Relaxed structures from a DFT study of NH2 adsorbed on Si-terminated C49-TiSi2(021) (axes a < c < b)

They can include metastable forms and reference structures, such as a clean host or a free molecule. Learned potentials proposed many of the starting structures, and made any amorphous part.

A slab (H2NSi60Ti30), relaxed in rev-vdW-DF2 with the first 50 atoms held:
93
Lattice="11.7086 0 0 -1.6479 11.592 0 0 0 22.5" pbc="T T F"
Si 1.822 2.099 6
Si 10.859 4.418 6
Si 8.188 6.736 6
Si 5.517 9.055 6
Si 2.845 11.373 6
Si 8.806 2.053 6.371
Si 6.135 4.371 6.371
Si 3.464 6.689 6.371
Si 0.793 9.008 6.371
Si 9.83 11.326 6.371
Ti 7.108 0.096 7.026
Ti 4.437 2.414 7.026
Ti 1.766 4.732 7.026
Ti -0.906 7.051 7.026
Ti 8.132 9.369 7.026
Ti 11.299 2.226 7.299
Ti 8.627 4.544 7.299
Ti 5.956 6.863 7.299
Ti 3.285 9.181 7.299
Ti 0.614 11.499 7.299
Si 9.6 0.269 7.954
Si 6.929 2.587 7.954
Si 4.258 4.906 7.954
Si 1.586 7.224 7.954
Si -1.085 9.543 7.954
Si 4.876 0.222 8.325
Si 2.205 2.541 8.325
Si -0.466 4.859 8.325
Si 8.571 7.177 8.325
Si 5.9 9.496 8.325
Si 0.732 0.844 9.162
Si 9.77 3.162 9.162
Si 7.098 5.481 9.162
Si 4.427 7.799 9.162
Si 1.756 10.117 9.162
Si 7.717 0.797 9.533
Si 5.045 3.115 9.533
Si 2.374 5.434 9.533
Si -0.297 7.752 9.533
Si 8.74 10.07 9.533
Ti 3.347 1.158 10.188
Ti 0.676 3.477 10.188
Ti 9.713 5.795 10.188
Ti 7.042 8.114 10.188
Ti 4.371 10.432 10.188
Ti 10.209 0.97 10.46
Ti 7.538 3.289 10.46
Ti 4.866 5.607 10.46
Ti 2.195 7.926 10.46
Ti -0.476 10.244 10.46
Si 5.855 1.333 11.127
Si 3.179 3.662 11.126
Si 0.495 5.984 11.126
Si 9.535 8.29 11.137
Si 6.866 10.607 11.137
Si 1.108 1.276 11.484
Si 10.171 3.637 11.504
Si 7.508 5.958 11.513
Si 4.842 8.273 11.513
Si 2.169 10.582 11.504
Si 8.7 1.94 12.322
Si 6.035 4.263 12.329
Si 3.371 6.574 12.328
Si 0.696 8.887 12.322
Si 9.717 11.197 12.333
Si 3.95 1.812 12.777
Si 1.239 4.166 12.777
Si 10.285 6.457 12.814
Si 7.613 8.774 12.816
Si 4.944 11.092 12.814
Ti 11.226 2.178 13.326
Ti 8.575 4.487 13.325
Ti 5.9 6.799 13.342
Ti 3.234 9.121 13.325
Ti 0.575 11.42 13.327
Ti 6.458 2.043 13.609
Ti 1.113 6.681 13.607
Ti 10.153 8.997 13.616
Ti 7.477 11.32 13.617
Ti 3.778 4.353 13.663
Si 1.997 2.301 14.194
Si 4.788 0.115 14.367
Si -0.558 4.76 14.368
Si 8.487 7.075 14.372
Si 5.808 9.398 14.372
Si 8.884 2.151 14.639
Si 6.24 4.46 14.64
Si 3.535 6.805 14.64
Si 0.875 9.095 14.639
Si 9.912 11.422 14.651
N 2.875 3.309 15.42
H 3.554 2.81 16.004
H 2.288 3.911 16.008

A slab (H2NSi60Ti30), relaxed in rev-vdW-DF2 with the first 50 atoms held:
93
Lattice="11.7086 0 0 -1.6479 11.592 0 0 0 22.5" pbc="T T F"
Si 1.822 2.099 6
Si 10.859 4.418 6
Si 8.188 6.736 6
Si 5.517 9.055 6
Si 2.845 11.373 6
Si 8.806 2.053 6.371
Si 6.135 4.371 6.371
Si 3.464 6.689 6.371
Si 0.793 9.008 6.371
Si 9.83 11.326 6.371
Ti 7.108 0.096 7.026
Ti 4.437 2.414 7.026
Ti 1.766 4.732 7.026
Ti -0.906 7.051 7.026
Ti 8.132 9.369 7.026
Ti 11.299 2.226 7.299
Ti 8.627 4.544 7.299
Ti 5.956 6.863 7.299
Ti 3.285 9.181 7.299
Ti 0.614 11.499 7.299
Si 9.6 0.269 7.954
Si 6.929 2.587 7.954
Si 4.258 4.906 7.954
Si 1.586 7.224 7.954
Si -1.085 9.543 7.954
Si 4.876 0.222 8.325
Si 2.205 2.541 8.325
Si -0.466 4.859 8.325
Si 8.571 7.177 8.325
Si 5.9 9.496 8.325
Si 0.732 0.844 9.162
Si 9.77 3.162 9.162
Si 7.098 5.481 9.162
Si 4.427 7.799 9.162
Si 1.756 10.117 9.162
Si 7.717 0.797 9.533
Si 5.045 3.115 9.533
Si 2.374 5.434 9.533
Si -0.297 7.752 9.533
Si 8.74 10.07 9.533
Ti 3.347 1.158 10.188
Ti 0.676 3.477 10.188
Ti 9.713 5.795 10.188
Ti 7.042 8.114 10.188
Ti 4.371 10.432 10.188
Ti 10.209 0.97 10.46
Ti 7.538 3.289 10.46
Ti 4.866 5.607 10.46
Ti 2.195 7.926 10.46
Ti -0.476 10.244 10.46
Si 5.841 1.341 11.133
Si 3.173 3.656 11.135
Si 0.502 5.973 11.136
Si 9.538 8.291 11.139
Si 6.86 10.611 11.116
Si 1.135 1.311 11.529
Si 10.189 3.647 11.512
Si 7.514 5.96 11.514
Si 4.842 8.277 11.508
Si 2.182 10.584 11.499
Si 8.71 1.962 12.319
Si 6.045 4.27 12.325
Si 3.37 6.588 12.327
Si 0.697 8.902 12.331
Si 9.734 11.197 12.372
Si 3.931 1.838 12.811
Si 1.255 4.146 12.808
Si 10.295 6.458 12.807
Si 7.619 8.79 12.795
Si 4.948 11.108 12.792
Ti 8.582 4.487 13.335
Ti 5.906 6.815 13.334
Ti 3.252 9.133 13.332
Ti 0.63 11.436 13.316
Ti 11.228 2.194 13.367
Ti 7.44 11.358 13.526
Ti 6.467 2.051 13.605
Ti 3.795 4.378 13.609
Ti 1.114 6.694 13.613
Ti 10.149 8.992 13.652
Si 8.466 7.046 14.328
Si 4.811 0.137 14.355
Si 2.144 2.479 14.393
Si -0.541 4.77 14.363
Si 5.824 9.426 14.354
Si 8.89 2.134 14.644
Si 6.224 4.465 14.64
Si 3.542 6.795 14.643
Si 0.902 9.136 14.64
Si 0.143 0.035 14.707
N 9.496 10.137 15.483
H 8.504 10.105 15.755
H 10.046 9.777 16.271
